Relaxed point defects in CuNbO3 (C2/m)

Each is one defect in a periodic cell, named by the atoms that it adds and removes. Nearby atoms may have rearranged, and its site needn't be the most stable one. Unless it was free, the lattice is the bulk crystal's, which may come from another functional.

One O vacancy (Cu16Nb16O47, charge +2), loosely relaxed in r2SCAN:
79
Lattice="0.0256 -8.5499 -6.7459 -0.0256 -8.5499 6.7459 -9.5693 0 6.6312" pbc="T T T"
O -1.278 -8.558 -3.757
Nb -0.057 -10.263 -3.457
Nb -0.08 -6.8 -3.137
O -3.557 -7.246 -2.692
O -3.535 -10.103 -2.593
Nb -2.519 -8.682 -1.863
O -0.826 -9.862 -1.645
Cu -7.387 -8.505 -1.493
O -1.074 -6.987 -1.549
Cu -2.657 -12.824 -1.427
Cu -2.583 -4.396 -1.421
Cu -4.708 -11.548 -0.071
O -3.013 -8.643 -0.112
Cu -4.8 -5.602 -0.07
O -1.505 -12.665 -0.042
Cu -0.026 -1.171 0.023
O -6.506 -8.484 0.06
Cu -0.11 -7.115 0.052
O -1.643 -4.481 0.108
Cu -0.843 -15.24 0.326
Cu -2.085 -8.587 1.42
O -3.748 -14.296 1.511
O -3.694 -11.488 1.491
O -8.627 -9.739 1.485
Nb -2.282 -12.883 1.593
O -3.924 -5.728 1.562
O -3.795 -2.889 1.566
Nb -6.896 -8.709 1.819
Nb -2.384 -4.42 1.761
O -0.928 -14.504 2.064
O -5.785 -10.047 2.441
O -6.151 -7.073 2.527
O -1.237 -2.975 2.624
O -1.154 -11.7 2.707
O -1.318 -5.74 2.702
O -5.928 -12.829 2.872
O -6.054 -4.26 2.924
O -1.229 -8.586 3.035
Nb -4.884 -2.615 3.206
Nb -4.802 -14.578 3.278
Nb -4.528 -11.229 3.385
Nb -0.064 -10.305 3.364
Nb -4.786 -6.028 3.408
O -8.328 -8.295 3.494
O -3.423 -12.923 3.684
O -3.602 -4.363 3.739
O -8.199 -11.27 3.92
O -8.322 -14.14 4.02
O -3.373 -9.965 4.041
O -8.43 -5.492 3.971
O -3.61 -7.28 4.127
O -8.284 -2.777 4.115
Nb -7.178 -12.732 4.779
O -5.694 -14.198 5.036
O -5.584 -11.407 5.043
Nb -7.226 -4.192 4.97
Nb -2.408 -8.567 5.093
O -5.81 -5.711 5.107
O -5.711 -2.879 5.102
O -0.947 -9.959 5.191
Cu -7.513 -8.333 5.161
O -0.994 -7.118 5.256
O -7.783 -12.682 6.487
Cu -9.556 -9.833 6.628
O -7.98 -4.286 6.617
Cu -4.692 -11.479 6.671
O -3.314 -8.742 6.665
O -6.587 -8.501 6.689
Cu -4.794 -5.635 6.686
Cu -6.884 -12.738 8.032
Cu -6.865 -4.298 8.031
Cu -2.258 -8.641 8.133
O -8.684 -9.972 8.257
O -8.717 -7.117 8.27
Nb -7.238 -8.519 8.384
O -6.089 -7.15 9.236
O -6.058 -9.878 9.261
Nb -9.56 -6.867 10.107
O -8.351 -8.527 10.426

One Cu vacancy (Cu15Nb16O48, charge -1), loosely relaxed in r2SCAN:
79
Lattice="0.0256 -8.5499 -6.7459 -0.0256 -8.5499 6.7459 -9.5693 0 6.6312" pbc="T T T"
O -1.214 -8.545 -3.777
Nb 0.003 -6.853 -3.486
O -3.492 -9.927 -2.67
O -3.512 -7.176 -2.674
Nb -2.391 -8.528 -1.766
O -0.936 -9.99 -1.597
O -0.915 -7.16 -1.607
Cu -7.376 -8.65 -1.518
Cu -2.649 -12.781 -1.442
Cu -2.668 -4.262 -1.436
Cu -4.786 -11.492 -0.069
O -3.16 -8.543 -0.115
O -1.638 -12.709 0.037
O -6.41 -8.627 -0.012
Cu -0.004 -7.239 0
Cu -4.763 -5.593 -0.045
O -1.698 -4.261 0.069
Cu -2.111 -8.554 1.348
O -3.843 -14.243 1.527
O -3.863 -11.397 1.531
O -8.635 -9.952 1.488
O -8.561 -7.133 1.523
Nb -7.163 -8.532 1.642
O -3.832 -5.689 1.55
O -3.855 -2.865 1.557
Nb -2.385 -12.816 1.687
Nb -2.333 -4.283 1.777
O -6.009 -7.175 2.524
O -1.275 -14.191 2.571
O -1.286 -11.456 2.618
O -6.047 -9.913 2.584
O -1.208 -5.649 2.607
O -1.268 -2.855 2.603
O -6.011 -12.824 2.928
O -1.233 -8.577 2.945
O -6.022 -4.276 2.925
Nb -4.778 -14.528 3.313
Nb -4.781 -11.074 3.318
Nb -9.527 -10.266 3.292
Nb -0.033 -10.264 3.338
Nb -4.777 -6.005 3.318
Nb -4.792 -2.535 3.314
O -3.554 -12.823 3.701
O -8.332 -8.584 3.685
O -3.547 -4.278 3.705
O -8.299 -11.493 3.996
O -8.32 -2.895 4.003
O -8.272 -14.23 4.07
O -3.501 -9.934 4.056
O -3.568 -7.206 4.092
O -8.345 -5.691 4.05
Nb -7.179 -12.83 4.932
Nb -7.238 -4.296 4.852
Nb -2.397 -8.536 4.998
O -5.706 -14.249 5.099
O -5.712 -11.401 5.095
O -0.92 -9.952 5.146
O -1.018 -7.13 5.109
O -5.726 -5.693 5.08
O -5.727 -2.868 5.073
Cu -7.457 -8.559 5.284
O -7.919 -12.721 6.586
Cu -9.564 -9.888 6.631
O -3.163 -8.633 6.644
O -7.87 -4.252 6.561
Cu -9.562 -1.339 6.632
Cu -4.792 -11.496 6.698
O -6.404 -8.539 6.743
Cu -4.794 -5.586 6.675
Cu -6.916 -12.786 8.07
Cu -6.898 -4.253 8.066
O -8.62 -9.984 8.227
Cu -2.2 -8.647 8.153
O -8.662 -7.15 8.237
Nb -7.177 -8.514 8.392
O -6.064 -9.893 9.314
O -6.065 -7.144 9.283
Nb -9.581 -6.852 10.112
O -8.354 -8.547 10.406

One Nb vacancy (Cu16Nb15O48, charge -5), relaxed in r2SCAN:
79
Lattice="0.0256 -8.5499 -6.7459 -0.0256 -8.5499 6.7459 -9.5693 0 6.6312" pbc="T T T"
O -1.386 -8.67 -3.668
O -3.574 -9.927 -2.732
O -3.695 -7.321 -2.72
Nb -2.353 -8.461 -1.723
O -0.948 -9.939 -1.558
Cu -7.362 -8.715 -1.496
Cu -2.575 -4.551 -1.455
Cu -2.693 -12.655 -1.422
O -1.474 -6.876 -1.263
Cu -4.759 -11.335 -0.053
O -3.221 -8.913 -0.131
Cu -4.775 -5.612 -0.062
O -6.328 -8.858 0.001
O -1.725 -12.65 0.074
Cu -0.133 -9.916 0.064
Cu -0.262 -7.142 0.074
O -1.644 -4.269 0.066
O -8.108 -6.876 1.156
Cu -6.838 -12.643 1.291
Cu -6.958 -4.506 1.321
Cu -1.835 -16.229 1.448
O -8.595 -9.917 1.44
Cu -2.185 -8.751 1.362
O -3.805 -5.711 1.527
O -3.83 -2.91 1.504
O -3.975 -14.228 1.564
O -3.866 -11.413 1.591
Nb -7.195 -8.442 1.6
Nb -2.281 -13.038 1.798
Nb -2.259 -4.147 1.782
O -1.299 -14.516 2.173
O -1.112 -2.88 2.515
O -5.967 -9.922 2.601
O -5.876 -7.299 2.617
O -1.265 -11.595 2.738
O -1.282 -5.68 2.653
O -6.06 -12.784 2.948
O -6.054 -4.411 2.914
O -1.292 -8.623 2.988
Nb -4.785 -11.116 3.269
Nb -9.554 -9.935 3.257
Nb -4.714 -6.014 3.256
Nb -4.861 -14.576 3.368
Nb -0.012 -10.359 3.373
Nb -0.019 -6.86 3.366
Nb -4.789 -2.566 3.353
O -8.165 -8.664 3.56
O -3.52 -12.977 3.71
O -3.506 -4.23 3.672
O -8.297 -3.041 3.891
O -8.293 -14.237 3.967
O -8.448 -11.434 4.091
O -3.461 -7.163 4.157
O -3.555 -10.012 4.293
O -8.265 -5.945 4.526
Nb -7.314 -12.707 4.838
Nb -7.278 -4.459 4.86
Nb -2.421 -8.593 4.979
O -5.681 -2.86 5.05
O -5.774 -14.266 5.096
O -5.742 -11.472 5.118
O -0.887 -10.009 5.146
O -5.59 -5.663 5.065
Cu -7.734 -7.679 5.184
O -0.852 -7.207 5.15
Cu -9.326 -15.687 6.55
O -7.934 -12.813 6.554
O -6.79 -8.426 6.617
O -7.863 -4.008 6.56
Cu -9.432 -1.359 6.559
Cu -4.8 -11.585 6.685
Cu -4.799 -5.447 6.689
O -2.797 -8.416 6.752
O -8.708 -10.009 8.225
O -8.753 -7.207 8.214
Nb -7.182 -8.593 8.387
O -6.045 -9.996 9.096
O -6.152 -7.149 9.201
O -8.313 -8.615 10.377

One interstitial O atom (Cu16Nb16O49, charge -2), loosely relaxed in r2SCAN:
81
Lattice="0.0256 -8.5499 -6.7459 -0.0256 -8.5499 6.7459 -9.5693 0 6.6312" pbc="T T T"
O -1.296 -8.524 -3.748
Nb 0.012 -6.819 -3.389
Nb -0.061 -10.244 -3.293
O -3.565 -9.853 -2.732
O -3.686 -6.979 -2.397
Nb -2.552 -8.411 -1.854
O -0.974 -9.938 -1.584
O -0.975 -7.104 -1.64
Cu -7.4 -8.605 -1.467
Cu -2.749 -4.366 -1.443
Cu -4.727 -11.51 -0.094
O -3.084 -8.608 -0.116
Cu -4.853 -5.568 -0.059
O -6.411 -8.612 0.025
Cu -0.113 -7.286 -0.028
Cu -0.008 -1.34 -0.041
O -1.748 -12.979 0.073
O -1.761 -4.4 0.062
Cu -2.053 -8.597 1.353
O -4.017 -14.17 1.545
O -3.861 -11.389 1.535
O -8.695 -9.923 1.487
O -8.639 -7.117 1.472
O -3.873 -5.705 1.52
O -3.754 -2.885 1.529
Nb -2.459 -12.891 1.747
Nb -7.167 -8.611 1.686
Nb -2.268 -4.43 1.821
O -1.29 -11.491 2.537
O -6.074 -7.18 2.529
O -1.344 -14.242 2.624
O -6.04 -9.934 2.56
O -1.115 -5.755 2.576
O -1.225 -2.952 2.628
O -6.076 -12.762 2.939
O -1.154 -8.538 2.943
O -5.995 -4.3 2.894
Nb -5.083 -14.633 3.228
Nb -0.031 -10.25 3.171
Nb -4.745 -2.566 3.208
Nb -4.759 -11.121 3.339
Nb -4.804 -6.035 3.307
O -8.364 -8.517 3.644
O -3.661 -12.881 3.7
O -3.521 -4.329 3.67
O -8.312 -2.872 3.947
O -8.238 -11.273 4.024
O -3.462 -9.944 4.018
O -3.508 -7.201 4.012
O -8.332 -5.627 4.003
O -8.649 -13.851 4.357
Nb -7.213 -4.185 4.813
Nb -2.314 -8.546 4.876
Nb -7.247 -12.682 5.039
O -5.757 -5.712 5.037
O -5.655 -2.888 5.042
O -5.909 -14.179 5.146
O -5.69 -11.309 5.118
O -0.889 -9.994 5.07
O -0.834 -7.178 5.064
Cu -7.554 -8.454 5.288
Cu -2.691 -4.359 5.289
O -7.858 -4.15 6.522
Cu -9.515 -15.779 6.583
Cu -9.546 -9.871 6.623
O -3.034 -8.532 6.552
O -8.022 -12.392 6.669
Cu -4.733 -11.49 6.691
Cu -4.927 -5.616 6.679
O -6.6 -8.321 6.798
Cu -6.878 -12.636 8.036
Cu -2.207 -8.538 8.136
O -8.729 -7.224 8.143
Cu -6.955 -4.202 8.069
O -8.56 -9.911 8.202
Nb -6.967 -8.363 8.595
O -5.111 -7.804 9.081
O -6.146 -10.112 9.232
O -7.062 -6.58 9.65
Nb -9.226 -6.775 10.031
O -8.299 -8.61 10.416

One interstitial Cu atom (Cu17Nb16O48, charge +1), loosely relaxed in r2SCAN:
81
Lattice="0.0256 -8.5499 -6.7459 -0.0256 -8.5499 6.7459 -9.5693 0 6.6312" pbc="T T T"
O -1.22 -8.543 -3.756
Nb -0.004 -10.27 -3.368
Nb -0.002 -6.844 -3.392
O -3.494 -7.193 -2.654
O -3.494 -9.936 -2.597
Nb -2.39 -8.54 -1.717
O -0.915 -9.954 -1.571
O -0.927 -7.119 -1.591
Cu -7.432 -8.537 -1.49
Cu -2.623 -12.799 -1.445
Cu -2.645 -4.187 -1.398
O -3.171 -8.514 -0.074
Cu -4.729 -5.571 -0.064
Cu -0.022 -15.747 -0.014
Cu -4.775 -11.511 -0.016
O -6.447 -8.574 0.005
Cu -0.009 -1.292 0.016
O -1.632 -12.787 0.057
O -1.578 -4.042 0.059
Cu -2.125 -8.537 1.383
O -8.628 -9.98 1.496
O -8.637 -7.146 1.479
O -3.815 -5.671 1.545
O -3.814 -14.222 1.56
O -3.835 -11.392 1.567
O -3.909 -2.785 1.564
Nb -2.352 -12.805 1.727
Nb -7.133 -8.554 1.685
Nb -2.484 -4.169 1.69
O -1.104 -5.559 2.422
O -6.034 -7.142 2.528
O -1.238 -14.168 2.625
O -1.271 -11.417 2.632
O -6.03 -9.921 2.565
O -1.333 -2.866 2.649
O -5.999 -12.817 2.931
O -1.233 -8.538 2.976
O -6.026 -4.268 2.966
Nb -4.749 -14.542 3.349
Nb -4.786 -11.106 3.334
Nb -4.778 -6.009 3.335
Nb -0.022 -6.827 3.383
Nb -4.797 -2.528 3.419
O -3.546 -12.821 3.742
O -8.327 -8.561 3.656
O -3.543 -4.265 3.7
O -8.274 -14.251 4.034
O -8.347 -11.483 4.02
O -3.513 -7.178 4.049
O -8.276 -5.702 4.036
O -3.536 -9.937 4.128
O -8.318 -2.908 4.073
Nb -7.215 -12.83 4.899
Nb -7.21 -4.311 4.865
Nb -2.433 -8.561 4.982
O -5.703 -14.236 5.098
O -5.748 -11.403 5.094
O -0.978 -7.074 5.123
O -5.689 -5.701 5.105
O -5.746 -2.875 5.146
O -0.935 -9.92 5.155
Cu -7.426 -8.596 5.245
O -7.888 -12.836 6.588
O -3.161 -8.502 6.647
Cu -9.559 -7.304 6.615
O -7.943 -4.374 6.591
Cu -4.842 -11.449 6.703
Cu -9.544 -9.915 6.653
O -6.437 -8.625 6.745
Cu -4.761 -5.616 6.702
Cu -9.467 -4.882 7.575
Cu -6.929 -12.812 8.105
Cu -2.16 -8.509 8.139
Cu -6.879 -4.297 8.068
O -8.626 -7.196 8.21
O -8.611 -9.995 8.253
Nb -7.113 -8.543 8.43
O -6.029 -7.137 9.262
O -6.065 -9.914 9.387
Nb -9.563 -10.262 9.997
O -8.353 -8.523 10.395

Cu in place of one Nb atom (Cu17Nb15O48, charge -4), loosely relaxed in r2SCAN:
80
Lattice="0.0256 -8.5499 -6.7459 -0.0256 -8.5499 6.7459 -9.5693 0 6.6312" pbc="T T T"
O -1.322 -8.702 -3.736
Nb 0.011 -10.123 -3.386
O -3.525 -7.214 -2.66
O -3.477 -9.918 -2.646
Nb -2.254 -8.454 -1.721
O -0.917 -10 -1.564
O -0.944 -7.093 -1.518
Cu -2.648 -12.785 -1.44
Cu -7.436 -8.573 -1.449
Cu -2.636 -4.305 -1.447
Cu -4.774 -11.441 -0.057
O -3.179 -8.587 -0.125
Cu -4.769 -5.593 -0.06
Cu -0.067 -15.73 -0.007
O -1.629 -12.886 0.022
Cu -0.02 -9.865 0.041
O -6.376 -8.579 0.011
O -1.611 -4.241 0.021
Cu -2.108 -8.583 1.328
O -8.62 -9.998 1.446
O -8.612 -7.106 1.396
O -3.869 -11.392 1.548
O -3.812 -5.691 1.52
O -3.831 -2.857 1.522
O -3.957 -14.227 1.566
Nb -7.28 -8.442 1.62
Nb -2.306 -12.955 1.75
Nb -2.317 -4.204 1.707
O -1.377 -14.283 2.492
O -6.058 -9.915 2.525
O -6.026 -7.194 2.549
O -1.261 -11.457 2.617
O -1.263 -5.675 2.578
O -1.186 -2.947 2.562
O -6.059 -12.803 2.949
O -6.002 -4.292 2.909
O -1.262 -8.567 2.961
Nb -4.858 -11.1 3.21
Nb -4.81 -5.971 3.238
Cu -9.553 -6.667 3.267
Nb -4.752 -14.531 3.393
Nb -0.025 -6.835 3.363
Nb -4.709 -2.549 3.422
O -8.236 -8.698 3.625
O -3.563 -12.847 3.718
O -3.509 -4.249 3.678
O -8.309 -14.243 4.045
O -3.532 -7.163 4.018
O -8.303 -2.906 4.02
O -8.399 -11.503 4.054
O -3.587 -9.97 4.125
O -8.189 -5.711 4.128
Nb -7.26 -12.764 4.888
Nb -2.484 -8.562 4.871
Nb -7.253 -4.401 4.892
O -5.747 -14.244 5.105
O -5.745 -11.412 5.098
O -0.961 -9.963 5.128
O -0.967 -7.147 5.115
O -5.602 -5.674 5.066
O -5.703 -2.835 5.081
Cu -7.453 -8.526 5.239
O -7.927 -12.8 6.591
O -3.074 -8.475 6.6
Cu -9.526 -7.192 6.641
O -7.95 -4.341 6.611
Cu -9.549 -1.305 6.591
Cu -4.8 -11.515 6.684
Cu -4.795 -5.522 6.69
O -6.535 -8.486 6.778
Cu -6.916 -12.849 8.068
Cu -2.155 -8.514 8.141
Cu -6.921 -4.239 8.067
O -8.632 -9.966 8.25
O -8.64 -7.152 8.257
Nb -7.113 -8.563 8.512
O -5.998 -9.951 9.265
O -6.076 -7.14 9.34
Nb -9.577 -10.31 10.009
O -8.337 -8.564 10.412

Nb in place of one Cu atom (Cu15Nb17O48, charge +4), loosely relaxed in r2SCAN:
80
Lattice="0.0256 -8.5499 -6.7459 -0.0256 -8.5499 6.7459 -9.5693 0 6.6312" pbc="T T T"
O -1.25 -8.563 -3.746
Nb 0.005 -10.272 -3.416
Nb -0.073 -6.85 -3.244
O -3.513 -7.206 -2.677
O -3.533 -10.032 -2.532
Nb -2.454 -8.627 -1.778
O -0.866 -9.904 -1.615
O -0.944 -7.069 -1.559
Cu -2.618 -4.305 -1.453
Cu -2.627 -13.02 -1.345
Cu -4.779 -11.528 -0.103
O -3.057 -8.515 -0.076
O -6.479 -8.519 -0.027
Cu -4.73 -5.613 -0.037
O -1.421 -13.36 0.056
O -1.625 -4.355 0.058
O -8.813 -6.991 1.129
Cu -2.1 -8.437 1.435
O -3.901 -14.21 1.538
O -3.866 -11.435 1.491
O -8.656 -9.884 1.461
Cu -2.256 -0.133 1.466
O -3.786 -5.73 1.567
O -3.784 -2.883 1.573
Nb -7.105 -8.525 1.668
Nb -2.352 -4.307 1.719
Nb -2.383 -12.843 1.793
O -1.277 -11.389 2.391
O -6.017 -9.907 2.486
O -6.087 -7.071 2.461
O -1.316 -14.189 2.647
O -1.242 -2.906 2.628
O -1.204 -5.58 2.762
O -5.97 -4.289 2.884
O -6.103 -12.814 2.994
O -1.232 -8.459 3.05
Nb -4.767 -11.095 3.232
Nb -4.779 -14.587 3.327
Nb -4.752 -6.018 3.34
Nb -4.792 -2.619 3.321
O -8.325 -8.446 3.533
O -3.509 -12.809 3.656
O -3.564 -4.318 3.793
O -8.305 -5.66 3.906
O -8.335 -2.974 3.928
O -8.298 -11.492 4.05
O -3.531 -9.961 4.04
O -3.524 -7.202 4.147
O -8.483 -14.369 4.563
Nb -7.063 -12.689 4.917
Nb -7.214 -4.328 4.892
Nb -2.462 -8.621 5.006
O -5.688 -14.181 5.104
O -5.688 -11.336 5.128
O -0.95 -10.023 5.098
O -5.754 -5.74 5.073
O -5.787 -2.885 5.073
Cu -7.453 -8.403 5.163
Cu -7.347 -0.106 5.166
O -0.894 -7.213 5.351
Nb -9.429 -14.532 6.383
O -8.045 -13.02 6.612
Cu -9.554 -9.729 6.612
O -7.926 -4.356 6.56
Cu -9.565 -1.435 6.587
Cu -4.743 -11.461 6.713
O -3.171 -8.693 6.662
O -6.533 -8.461 6.707
Cu -9.555 -7.078 6.675
Cu -4.849 -5.645 6.688
Cu -6.874 -12.871 8.02
Cu -6.987 -4.296 8.102
O -8.654 -9.889 8.201
O -8.604 -7.023 8.289
Nb -7.113 -8.583 8.417
O -5.981 -9.938 9.223
O -6.101 -7.146 9.346
Nb -9.579 -6.88 9.947
Nb -9.548 -10.296 9.992
O -8.329 -8.615 10.367
